Relaxed structures: I4/mmm Ba4As2O(110) on P42/mnm SnO2(110)

1 cell of Ba4As2O(110) on 3 of SnO2(110), with [1-10] along [1-11]; the film is strained by +4.2% and −1.0% in the plane and −1.1% along its normal. The learned potential PET-MAD placed the film on the substrate, for up to three pairs of terminations. DFT then relaxed up to 6 Å on each side of the interface, with the rest of the substrate held and the rest of the film rigid, and the same atoms of each slab alone.

The interface (14 As, 28 Ba, 79 O and 36 Sn atoms), relaxed in r2SCAN+rVV10:
157
Lattice="3.2048 6.7203 0 -6.4097 6.7203 0 0 0 60.48" pbc="T T F"
O -0.001 0 7.298
O -3.206 6.721 7.298
O -0.001 6.721 7.298
O -1.602 2.111 8.472
O -1.603 4.6 8.469
O 1.602 4.6 8.469
Sn -4.808 6.716 8.464
Sn -1.603 6.716 8.464
Sn 1.602 6.716 8.464
O -4.807 8.831 8.472
O -1.602 8.831 8.472
O -1.603 11.32 8.469
Sn -0.001 3.356 8.734
Sn -3.206 10.076 8.734
Sn -0.001 10.076 8.734
O -3.203 6.716 9.911
O 0.001 6.716 9.911
O -3.203 13.437 9.911
O 0 3.359 10.727
O -3.205 10.08 10.727
O 0 10.08 10.727
Sn -1.603 3.358 12.047
Sn 1.602 3.358 12.047
O -4.807 5.403 12.006
O -1.603 5.403 12.006
O 1.602 5.403 12.006
Sn -3.205 6.718 11.958
Sn 0 6.718 11.958
O -4.807 8.033 12.005
O -1.602 8.033 12.005
O 1.603 8.033 12.005
Sn -1.603 10.078 12.047
Sn -3.205 13.438 11.958
O -3.205 3.36 13.304
O 0 3.36 13.304
O -3.205 10.08 13.304
O 0 0 14.052
O -3.205 6.72 14.052
O 0 6.72 14.052
O -1.602 2.054 15.358
Sn -3.205 3.36 15.358
Sn 0 3.36 15.358
O -1.602 4.666 15.358
O 1.602 4.666 15.358
Sn -4.807 6.72 15.358
Sn -1.602 6.72 15.358
Sn 1.602 6.72 15.358
O -4.807 8.774 15.358
O -1.602 8.774 15.358
Sn -3.205 10.08 15.358
O -1.602 11.386 15.358
O 0 0 16.664
O -3.205 6.72 16.664
O 0 6.72 16.664
O -3.205 3.36 17.412
O 0 3.36 17.412
O -3.205 10.08 17.412
Sn 0 0 18.718
Sn -1.602 3.36 18.718
Sn 1.602 3.36 18.718
O -4.807 5.414 18.718
O -1.602 5.414 18.718
O 1.602 5.414 18.718
Sn -3.205 6.72 18.718
Sn 0 6.72 18.718
O -4.807 8.026 18.718
O -1.602 8.026 18.718
O 1.602 8.026 18.718
Sn -1.602 10.08 18.718
O -3.205 3.36 20.024
O 0 3.36 20.024
O -3.205 10.08 20.024
O 0 0 20.772
O -3.205 6.72 20.772
O 0 6.72 20.772
Sn -4.808 6.73 22.025
Sn -1.594 6.729 22.046
O -1.599 2.057 22.096
Sn -3.201 3.368 22.083
Sn 0.004 3.368 22.116
O -1.598 4.681 22.1
O 1.602 4.683 22.097
Sn 1.597 6.729 22.051
O -4.809 8.777 22.084
O -1.6 8.777 22.088
Sn -3.208 10.087 22.098
O -1.602 11.4 22.103
O 0.007 0.02 23.359
O -0.003 6.742 23.402
O -3.206 6.752 23.355
O -3.196 3.367 24.139
O 0.017 3.365 24.193
O -3.219 10.068 24.16
Sn -3.204 6.746 25.342
Sn 0.006 0.03 25.351
Sn 0.006 6.713 25.431
Sn -1.608 3.37 25.535
Sn -1.593 10.136 25.461
Sn 1.61 3.379 25.617
O -4.799 5.482 25.558
O -1.63 5.455 25.58
O 1.634 5.457 25.607
O 1.62 8.005 25.614
O -4.801 8.012 25.653
O -1.618 8.013 25.695
O -0.028 3.387 26.838
O -3.15 10.147 26.797
O -0.009 10.051 26.787
Ba -1.713 8.893 28.564
Ba -0.784 3.27 29.257
As -0.029 6.478 30.141
O -1.112 10.768 30.176
Ba -3.302 12.07 30.279
As -4.517 8.529 30.471
Ba -2.978 5.784 31.538
Ba -1.265 9.128 32.041
Ba -5.288 8.486 33.628
Ba 0.317 6.021 33.713
O -2.046 7.198 33.67
As -2.833 11.776 33.758
As -1.782 3.112 33.897
Ba -3.172 5.702 35.47
Ba -1.572 9.062 35.473
Ba -1.162 2.809 37.268
As -0.225 6.391 37.262
As -4.522 8.37 37.265
O -0.775 10.747 37.267
Ba -3.587 11.949 37.264
Ba -3.175 5.702 39.064
Ba -1.569 9.062 39.06
As -1.827 3.031 40.852
Ba 0.441 6.169 40.858
O -2.377 7.387 40.858
Ba -5.19 8.589 40.855
As -2.92 11.73 40.856
Ba -3.172 5.702 42.651
Ba -1.572 9.062 42.654
Ba -1.162 2.809 44.449
As -0.225 6.391 44.442
As -4.522 8.37 44.446
O -0.775 10.747 44.448
Ba -3.587 11.949 44.445
Ba -3.175 5.702 46.244
Ba -1.569 9.062 46.241
As -1.766 3.147 48.001
Ba 0.376 6.127 47.975
Ba -5.153 8.496 47.966
As -2.894 11.817 47.976
O -2.453 7.373 48.078
Ba -1.458 9.246 49.597
Ba -3.129 5.92 50.183
Ba -1.146 2.963 51.342
As -0.082 6.585 51.328
Ba -3.544 11.925 51.347
As -4.494 8.636 51.365
O -0.963 10.516 51.732
Ba -1.71 8.712 53.134

The strained slab of I4/mmm Ba4As2O(110) alone (14 As, 28 Ba and 7 O atoms), relaxed in r2SCAN+rVV10:
49
Lattice="3.2048 6.7203 0 -6.4097 6.7203 0 0 0 38.4" pbc="T T F"
Ba -1.558 8.772 6.918
O -0.543 10.428 8.343
Ba -1.174 2.935 8.746
As -0.04 6.6 8.697
As -4.366 8.732 8.684
Ba -3.616 11.96 8.81
Ba -3.073 5.923 9.834
Ba -1.432 9.27 10.453
O -2.247 7.344 11.979
As -1.735 3.184 12.092
Ba 0.306 6.157 12.114
Ba -5.164 8.517 12.084
As -2.862 11.891 12.074
Ba -3.155 5.764 13.818
Ba -1.555 9.124 13.821
Ba -1.145 2.871 15.615
As -0.208 6.453 15.609
As -4.505 8.431 15.613
O -0.758 10.809 15.615
Ba -3.571 12.011 15.612
Ba -3.158 5.764 17.411
Ba -1.552 9.124 17.408
As -1.81 3.093 19.2
Ba 0.458 6.231 19.206
O -2.36 7.449 19.205
Ba -5.173 8.651 19.203
As -2.903 11.792 19.204
Ba -3.155 5.764 20.998
Ba -1.555 9.124 21.002
Ba -1.145 2.871 22.796
As -0.208 6.453 22.79
As -4.505 8.431 22.794
O -0.758 10.809 22.796
Ba -3.571 12.011 22.793
Ba -3.158 5.764 24.592
Ba -1.552 9.124 24.589
As -1.749 3.209 26.349
Ba 0.393 6.189 26.322
Ba -5.136 8.558 26.314
As -2.877 11.879 26.324
O -2.437 7.435 26.426
Ba -1.441 9.309 27.945
Ba -3.112 5.982 28.53
Ba -1.129 3.025 29.69
As -0.065 6.646 29.676
As -4.477 8.698 29.713
Ba -3.527 11.987 29.695
O -0.946 10.578 30.08
Ba -1.693 8.774 31.481
